Ca2CN2F2 (P-3m1)

This crystal was built from Sr2CN2F2 (P-3m1; itself a constructed crystal) by replacing Sr by Ca.

Method
The geometry is from r2SCAN (VASP, 520 eV cutoff) under symmetry constraints. Single-point runs followed with the hybrid HSE06 (Quantum ESPRESSO).

Computing times, on virtual CPUs of a shared AMD EPYC server
Method | k-points | One run
r2SCAN (VASP) | 8×8×3 | not given
revTPSS (VASP) | 8×8×3 | not given
HSE06 (Quantum ESPRESSO) | 4×4×2 | 3.7 min on 4 CPUs
B1WC (VASP) | 4×4×2 | not given
HSE06+BSE (VASP) | 10×10×4 | not given
One run is the wall time to compute the 7-atom cell from scratch, at fixed geometry with those k-points, plus any analysis of its bands, orbitals and charges, which differs between methods. Semilocal runs correct the energies, forces and stresses of B1WC (VASP) for a coarse k-mesh, and a single run's time leaves them out. The time of a method with +BSE in its name includes its semilocal bands and screening, but not the run whose gap it borrows.

The formation energy's elemental references include diamond-cubic C. For the thermal conductivity, force constants were fitted to randomly displaced supercells, with k-meshes of their own, for the phonons' Boltzmann equation with three-phonon, four-phonon and isotope scattering. The crystal is perfect, ordered and at its 0 K volume, and conduction and scattering by electrons are left out. With r2SCAN or PBEsol, half of about 90 measured crystals came within a fifth and nine in ten within a factor of 2, not counting the softest and most anharmonic, for which no value is given. Heat that tunnels between modes is added, by Wigner's formula. Where no program gave Born charges under r2SCAN, PBEsol's were used, which in eleven tests changed a value by up to 4%. Where vibrations are sensitive to thermal motion, as here, PBEsol has typically come out a sixth too low.

Structure
The crystal is trigonal (P-3m1). Its primitive cell in extended XYZ format, in Å:
7
Lattice="3.7591 0 0 -1.8795 3.2555 0 0 0 8.1268" pbc="T T T"
C 0 0 0
N 0 0 1.231
N 0 0 6.896
F 0 2.17 4.838
F 1.88 1.085 3.289
Ca 0 2.17 2.44
Ca 1.88 1.085 5.686

Stability
At 0 K, r2SCAN finds no imaginary vibration at the zone centre, though the machine-learned potential PET-MAD-S 1.6 finds a vibration that is very soft or unstable.

Properties
Property | Method and value
Band gap (eV) | r2SCAN gives 4.53, HSE06 gives 5.32
Formation energy (eV/atom) | r2SCAN gives −2.433
Volume per atom (Å³) | r2SCAN gives 14.21
Mean lattice thermal conductivity at 300 K (W/(m K)) | r2SCAN gives 8.17

In r2SCAN the gap is direct; the valence edge is mainly N p. TASK in the program GPAW has no result, as it didn't converge within the allowed steps. Excitons were added by the Bethe-Salpeter equation (HSE06+BSE, in VASP), on PBEsol bands moved rigidly to the gap of HSE06. In tests, such excitons' binding energies lay up to 35% above those of published calculations. The ions are held still. In a polar crystal their screening weakens the real binding, at times severalfold if it is well under 1 eV. The equation's k-mesh and limited bands can put its refractive index 5% off, or 10% near the absorption edge. HSE06's gap is often 1 to 3 eV too narrow in a wide-gap crystal, and about 1 eV in a thin film, which puts the excitons too low by as much, and an index up to 15% too high. In HSE06+BSE, the lowest direct exciton's binding energy is 1.27 eV and the mean refractive index at 589 nm is 1.71. The binding energy counts from the smallest direct gap, and that exciton is dark or weak.